Relaxed structures: P21/m ZrSe3(001) on C2/c BiO2(100)

3 cells of ZrSe3(001) on 2 of BiO2(100), with [100] along [010]; the film is strained by −1.4% and −4.7% in the plane and +2.6% along its normal. The learned potential PET-MAD placed the film on the substrate, for up to three pairs of terminations. DFT then relaxed up to 6 Å on each side of the interface, with the rest of the substrate held and the rest of the film rigid, and the same atoms of each slab alone.

The interface (32 Bi, 64 O, 54 Se and 18 Zr atoms), relaxed in r2SCAN+rVV10:
168
Lattice="5.1653 0 0 0 11.1246 0 0 0 64.8" pbc="T T F"
Bi 3.697 1.939 6.877
Bi 3.697 7.501 6.877
O 4.634 3.796 7.346
O 4.634 9.358 7.346
O 0.402 1.126 7.408
O 0.402 6.689 7.408
O 2.357 3.048 8.373
O 2.357 8.61 8.373
O 3.01 0.514 8.49
O 3.01 6.077 8.49
Bi 3.931 4.289 9.202
Bi 3.931 9.851 9.202
Bi 1.235 1.476 9.253
Bi 1.235 7.038 9.253
O 4.843 2.612 10.137
O 0.382 5.327 10.093
O 4.843 8.174 10.137
O 0.382 10.889 10.093
O 3.03 4.745 11.011
O 3.03 10.307 11.011
O 2.124 1.957 11.066
O 2.124 7.52 11.066
Bi 3.802 1.066 12.146
Bi 1.363 3.847 12.146
Bi 3.802 6.628 12.146
Bi 1.363 9.41 12.146
O 2.144 0.163 13.242
O 3.021 2.945 13.242
O 2.144 5.726 13.242
O 3.021 8.507 13.242
O 0.334 2.335 14.215
O 4.831 5.116 14.215
O 0.334 7.897 14.215
O 4.831 10.678 14.215
Bi 1.291 0.657 15.075
Bi 3.874 3.438 15.075
Bi 1.291 6.219 15.075
Bi 3.874 9 15.075
O 2.917 1.76 15.935
O 2.249 4.541 15.935
O 2.917 7.322 15.935
O 2.249 10.103 15.935
O 0.438 1.15 16.908
O 4.727 3.931 16.908
O 0.438 6.712 16.908
O 4.727 9.493 16.908
Bi 3.946 0.247 18.004
Bi 1.22 3.028 18.004
Bi 3.946 5.809 18.004
Bi 1.22 8.591 18.004
O 4.727 2.126 19.1
O 0.438 4.907 19.1
O 4.727 7.688 19.1
O 0.438 10.469 19.1
O 2.249 1.516 20.074
O 2.917 4.297 20.074
O 2.249 7.078 20.074
O 2.917 9.859 20.074
Bi 3.874 2.619 20.933
Bi 1.291 5.4 20.933
Bi 3.874 8.181 20.933
Bi 1.291 10.962 20.933
O 4.831 0.941 21.793
O 0.334 3.722 21.793
O 4.831 6.503 21.793
O 0.334 9.284 21.793
O 2.144 0.331 22.767
O 3.021 3.112 22.767
O 2.144 5.893 22.767
O 3.021 8.675 22.767
Bi 1.363 2.209 23.863
Bi 3.802 4.991 23.863
Bi 1.363 7.772 23.863
Bi 3.802 10.553 23.863
O 3.045 1.323 24.941
O 3.058 6.886 24.917
O 2.146 4.087 25.001
O 2.132 9.666 24.974
O 0.325 0.67 25.888
O 4.797 3.499 25.917
O 0.34 6.219 25.879
O 4.791 9.062 25.878
Bi 3.944 7.357 26.73
Bi 3.929 1.802 26.759
Bi 1.24 4.534 26.816
Bi 1.226 10.103 26.786
O 2.177 2.767 27.543
O 2.168 8.33 27.457
O 2.797 0.22 27.617
O 2.818 5.787 27.603
O 4.774 2.131 28.601
O 4.762 7.733 28.567
O 0.543 5.056 28.664
O 0.534 10.562 28.654
Bi 1.466 1.298 29.114
Bi 1.479 6.934 29.068
Se 3.173 10.25 31.988
Se 3.145 2.894 32.064
Se 0.205 6.544 32.138
Se 0.337 2.858 32.25
Se 3.013 6.553 32.291
Se 0.364 10.271 32.26
Zr 4.252 0.997 33.777
Zr 4.252 4.694 33.84
Zr 4.252 8.433 33.811
Se 1.672 0.998 34.847
Se 1.67 4.702 34.87
Se 1.671 8.421 34.858
Se 4.249 2.833 35.828
Se 4.256 6.572 35.83
Se 4.248 10.282 35.82
Zr 1.67 2.853 36.868
Zr 1.67 6.561 36.868
Zr 1.67 10.269 36.868
Se 0.489 1.115 38.516
Se 0.489 4.823 38.516
Se 0.489 8.531 38.516
Se 2.829 0.884 38.555
Se 2.829 4.593 38.555
Se 2.829 8.301 38.555
Se 4.283 2.976 41.826
Se 4.283 6.684 41.826
Se 4.283 10.392 41.826
Se 1.453 2.725 41.877
Se 1.453 6.434 41.877
Se 1.453 10.142 41.877
Zr 0.267 0.994 43.526
Zr 0.267 4.702 43.526
Zr 0.267 8.41 43.526
Se 2.85 0.999 44.558
Se 2.85 4.707 44.558
Se 2.85 8.415 44.558
Se 0.265 2.85 45.539
Se 0.265 6.558 45.539
Se 0.265 10.266 45.539
Zr 2.847 2.853 46.576
Zr 2.847 6.561 46.576
Zr 2.847 10.269 46.576
Se 1.665 1.115 48.225
Se 1.665 4.823 48.225
Se 1.665 8.531 48.225
Se 4.005 0.884 48.263
Se 4.005 4.593 48.263
Se 4.005 8.301 48.263
Se 0.294 2.976 51.535
Se 0.294 6.684 51.535
Se 0.294 10.392 51.535
Se 2.629 2.725 51.585
Se 2.629 6.434 51.585
Se 2.629 10.142 51.585
Zr 1.444 0.994 53.234
Zr 1.444 4.702 53.234
Zr 1.444 8.41 53.234
Se 4.027 0.997 54.278
Se 4.027 4.705 54.278
Se 4.027 8.413 54.278
Se 1.445 2.848 55.235
Se 1.445 6.557 55.235
Se 1.445 10.265 55.235
Zr 4.027 2.85 56.297
Zr 4.027 6.558 56.297
Zr 4.027 10.267 56.297
Se 0.042 1.007 57.935
Se 2.849 0.987 57.931
Se 0.042 4.715 57.935
Se 2.849 4.696 57.931
Se 0.042 8.423 57.935
Se 2.849 8.404 57.931

The strained slab of P21/m ZrSe3(001) alone (54 Se and 18 Zr atoms), relaxed in r2SCAN+rVV10:
72
Lattice="5.1653 0 0 0 11.1246 0 0 0 40.32" pbc="T T F"
Se 0.283 2.847 7.282
Se 3.074 2.867 7.275
Se 0.283 6.556 7.282
Se 3.074 6.575 7.275
Se 0.283 10.264 7.282
Se 3.074 10.284 7.275
Zr 4.258 1.003 8.922
Zr 4.258 4.711 8.922
Zr 4.258 8.419 8.922
Se 1.676 1.003 9.97
Se 1.676 4.711 9.97
Se 1.676 8.419 9.97
Se 4.258 2.857 10.938
Se 4.258 6.566 10.938
Se 4.258 10.274 10.938
Zr 1.676 2.857 11.979
Zr 1.676 6.565 11.979
Zr 1.676 10.274 11.979
Se 0.494 1.119 13.627
Se 0.494 4.827 13.627
Se 0.494 8.535 13.627
Se 2.834 0.889 13.666
Se 2.834 4.597 13.666
Se 2.834 8.305 13.666
Se 4.288 2.98 16.937
Se 4.288 6.688 16.937
Se 4.288 10.396 16.937
Se 1.459 2.729 16.988
Se 1.459 6.438 16.988
Se 1.459 10.146 16.988
Zr 0.273 0.998 18.637
Zr 0.273 4.706 18.637
Zr 0.273 8.414 18.637
Se 2.856 1.003 19.669
Se 2.856 4.711 19.669
Se 2.856 8.419 19.669
Se 0.27 2.854 20.65
Se 0.27 6.562 20.65
Se 0.27 10.27 20.65
Zr 2.852 2.857 21.687
Zr 2.852 6.565 21.687
Zr 2.852 10.274 21.687
Se 1.671 1.119 23.336
Se 1.671 4.827 23.336
Se 1.671 8.535 23.336
Se 4.011 0.889 23.374
Se 4.011 4.597 23.374
Se 4.011 8.305 23.374
Se 0.299 2.98 26.645
Se 0.299 6.688 26.645
Se 0.299 10.396 26.645
Se 2.635 2.729 26.696
Se 2.635 6.438 26.696
Se 2.635 10.146 26.696
Zr 1.449 0.998 28.345
Zr 1.449 4.706 28.345
Zr 1.449 8.414 28.345
Se 4.032 1.001 29.388
Se 4.032 4.709 29.388
Se 4.032 8.417 29.388
Se 1.45 2.853 30.346
Se 1.45 6.561 30.346
Se 1.45 10.269 30.346
Zr 4.033 2.854 31.407
Zr 4.033 6.563 31.407
Zr 4.033 10.271 31.407
Se 0.047 1.011 33.046
Se 2.855 0.991 33.042
Se 0.047 4.719 33.046
Se 2.855 4.7 33.042
Se 0.047 8.427 33.046
Se 2.855 8.408 33.042
